Relaxed surfaces of Nb9Cr3S16 (P-3m1)

Miller indices refer to the conventional cell with roughly a = 6.7 Å, c = 12.6 Å. A slab's termination, or an adsorbate's site, needn't be the most stable one. Unless it was free, the lattice is the bulk crystal's, which may come from another functional.

A (0001) slab with C added as an adsorbate (CCr6Nb18S32, net moment 5.5 μB), relaxed in r2SCAN with the first 39 atoms held:
57
Lattice="6.7147 0 0 -0.002 11.6291 0 0 0 27.4117" pbc="T T F"
Nb 0.007 11.61 6.354
S 1.696 0.979 7.747
S 5.029 0.985 7.733
S 0.009 9.651 7.741
S 3.364 9.672 7.748
S 0.008 3.886 7.776
S 3.365 3.902 7.77
S 1.699 6.761 7.759
S 5.034 6.763 7.762
Nb 1.704 2.918 9.308
Nb 5.029 2.918 9.304
Nb 0.011 5.841 9.309
Nb 3.366 5.815 9.343
Nb 1.696 8.687 9.295
Nb 5.036 8.693 9.297
Nb 3.369 11.603 9.293
Nb 0.003 11.615 9.368
S 1.692 0.957 10.899
S 5.041 0.963 10.903
S 0.005 3.876 10.904
S 3.371 3.888 10.928
S 1.699 6.774 10.928
S 5.037 6.774 10.924
S 0.012 9.678 10.9
S 3.362 9.686 10.901
Cr 1.74 2.872 12.456
Cr 5.097 2.872 12.456
Cr 0.056 5.785 12.457
Cr 1.739 8.686 12.456
Cr 5.096 8.686 12.456
Cr 3.421 11.588 12.455
S 0.109 1.856 13.984
S 3.474 1.867 14.007
S 1.788 4.787 14.013
S 5.153 4.78 14.009
S 0.115 7.687 14.011
S 3.465 7.694 14.012
S 1.778 10.599 13.983
S 5.155 10.599 13.987
Nb 1.775 2.803 15.61
Nb 5.166 2.804 15.6
Nb 0.097 5.77 15.62
Nb 3.506 5.776 15.576
Nb 1.759 8.69 15.61
Nb 5.154 8.687 15.612
Nb 3.465 11.533 15.602
Nb 0.108 11.557 15.569
S 0.114 1.828 17.147
S 3.47 1.84 17.139
S 1.788 4.753 17.099
S 5.198 4.684 17.157
S 0.09 7.697 17.185
S 3.43 7.791 17.15
S 1.772 10.615 17.151
S 5.156 10.612 17.153
C 2.424 5.164 18.643
Nb 4.001 6.068 18.649
